Relaxed surfaces of ErZn2Pr2Ca (P4/mmm)

Miller indices refer to the conventional cell with roughly a = 3.6 Å, c = 13.1 Å. A slab's termination, or an adsorbate's site, needn't be the most stable one. Unless it was free, the lattice is the bulk crystal's, which may come from another functional.

A (001) slab (2 Ca, 2 Er, 4 Pr and 4 Zn atoms, net moment 0.3 μB), relaxed in r2SCAN with the first 7 atoms held:
12
Lattice="3.6469 0 0 0 3.6469 0 0 0 38.5056" pbc="T T F"
Zn 1.823 1.823 12.809
Pr 0 0 14.707
Ca 1.823 1.823 17.737
Pr 0 0 20.768
Zn 1.823 1.823 22.666
Er 0 0 24.231
Zn 1.823 1.823 25.797
Pr 0 0 7.821
Zn 1.823 1.823 9.649
Er 0 0 11.252
Pr 0 0 27.685
Ca 1.823 1.823 30.556
